Relaxed structures: Cmcm ZrSi2(010) on Fm-3m LiCl(100)

1 cell of ZrSi2(010) on 1 of LiCl(100), with [100] along [011]; the film is strained by −1.9% and −2.4% in the plane and +1.9% along its normal. The learned potential PET-MAD placed the film on the substrate, for up to three pairs of terminations. DFT then relaxed up to 6 Å on each side of the interface, with the rest of the substrate held and the rest of the film rigid, and the same atoms of each slab alone.

The interface (8 Cl, 8 Li, 8 Si and 4 Zr atoms), relaxed in r2SCAN+rVV10:
28
Lattice="3.5939 0 0 0 3.5939 0 0 0 48" pbc="T T F"
Cl 0.003 3.591 7.384
Li 1.8 1.8 7.56
Li 0.009 0.006 9.925
Cl 1.797 1.795 9.991
Cl 0 0 12.51
Li 1.797 1.797 12.51
Li 0 0 15.051
Cl 1.797 1.797 15.051
Cl 0 0 17.592
Li 1.797 1.797 17.592
Li 0 0 20.134
Cl 1.797 1.797 20.134
Li 1.799 1.797 22.611
Cl 0.002 3.593 22.694
Cl 1.803 1.798 25.209
Li 0.006 0.001 25.479
Zr 1.804 1.798 27.886
Si 0.007 0.001 28.413
Si 0.007 1.798 30.035
Zr 1.805 0.001 30.931
Si 0.008 0.001 33.083
Si 1.804 1.798 33.081
Zr 0.006 1.798 35.243
Si 1.803 0.002 36.085
Si 1.803 1.8 37.64
Zr 0.007 0.003 38.422
Si 1.802 0.001 40.626
Si 0.01 1.803 40.625

The strained slab of Cmcm ZrSi2(010) alone (8 Si and 4 Zr atoms), relaxed in r2SCAN+rVV10:
12
Lattice="3.5939 0 0 0 3.5939 0 0 0 25.92" pbc="T T F"
Zr 1.812 1.799 6.542
Si 0.015 0.003 7.079
Si 0.015 1.799 8.693
Zr 1.812 0.003 9.606
Si 0.016 0.002 11.758
Si 1.812 1.8 11.756
Zr 0.014 1.8 13.918
Si 1.811 0.003 14.76
Si 1.81 1.802 16.315
Zr 0.014 0.004 17.097
Si 1.81 0.002 19.301
Si 0.018 1.804 19.3

The interface (8 Cl, 8 Li, 8 Si and 4 Zr atoms), relaxed in r2SCAN+rVV10:
28
Lattice="3.5939 0 0 0 3.5939 0 0 0 48" pbc="T T F"
Cl 0.003 3.591 7.409
Li 1.8 1.8 7.585
Li 0.009 0.006 9.95
Cl 1.797 1.795 10.015
Cl 0 0 12.534
Li 1.797 1.797 12.534
Li 0 0 15.075
Cl 1.797 1.797 15.075
Cl 0 0 17.617
Li 1.797 1.797 17.617
Li 0 0 20.158
Cl 1.797 1.797 20.158
Cl 0.002 0 22.679
Li 1.797 1.8 22.677
Li 0.001 0.002 25.172
Cl 1.801 1.798 25.248
Si 0.01 0.003 28.057
Zr 1.807 1.8 28.391
Si 1.809 0.003 30.546
Si 0.012 1.8 30.544
Zr 0.012 0.003 32.71
Si 1.809 1.801 33.552
Si 1.81 0.003 35.093
Zr 0.013 1.801 35.937
Si 0.014 0.003 38.094
Si 1.811 1.799 38.097
Zr 1.81 0 40.227
Si 0.013 1.797 40.89

The strained slab of Cmcm ZrSi2(010) alone (8 Si and 4 Zr atoms), relaxed in r2SCAN+rVV10:
12
Lattice="3.5939 0 0 0 3.5939 0 0 0 26.88" pbc="T T F"
Si 0.022 0.003 6.855
Zr 1.819 1.8 7.513
Si 1.818 0.003 9.667
Si 0.022 1.801 9.66
Zr 0.021 0.004 11.826
Si 1.818 1.802 12.667
Si 1.82 0.004 14.209
Zr 0.022 1.802 15.052
Si 0.024 0.004 17.21
Si 1.821 1.8 17.213
Zr 1.82 0.001 19.342
Si 0.022 1.798 20.006

The interface (8 Cl, 8 Li, 8 Si and 4 Zr atoms), relaxed in r2SCAN+rVV10:
28
Lattice="3.5939 0 0 0 3.5939 0 0 0 48" pbc="T T F"
Cl 0.003 3.591 7.029
Li 1.8 1.8 7.206
Li 0.009 0.006 9.57
Cl 1.797 1.795 9.636
Cl 0 0 12.155
Li 1.797 1.797 12.155
Li 0 0 14.696
Cl 1.797 1.797 14.696
Cl 0 0 17.238
Li 1.797 1.797 17.238
Li 0 0 19.779
Cl 1.797 1.797 19.779
Cl 0.002 0 22.303
Li 1.798 1.796 22.346
Li 0.001 0.002 24.755
Cl 1.801 1.797 24.868
Si 0.084 1.743 28.314
Si 1.883 3.542 28.316
Zr 1.883 1.744 30.563
Si 0.086 3.541 31.299
Si 0.086 1.744 32.864
Zr 1.883 3.542 33.707
Si 1.882 1.744 35.867
Si 0.087 3.54 35.869
Zr 0.085 1.744 37.999
Si 1.881 3.541 38.944
Si 1.879 1.748 40.644
Zr 0.08 3.544 41.004

The strained slab of Cmcm ZrSi2(010) alone (8 Si and 4 Zr atoms), relaxed in r2SCAN+rVV10:
12
Lattice="3.5939 0 0 0 3.5939 0 0 0 25.92" pbc="T T F"
Si 0.087 1.744 6.6
Si 1.884 3.541 6.591
Zr 1.884 1.744 8.868
Si 0.087 3.541 9.59
Si 0.087 1.743 11.16
Zr 1.884 3.541 12.004
Si 1.883 1.744 14.163
Si 0.087 3.54 14.166
Zr 0.086 1.744 16.296
Si 1.882 3.541 17.24
Si 1.88 1.748 18.94
Zr 0.081 3.544 19.3
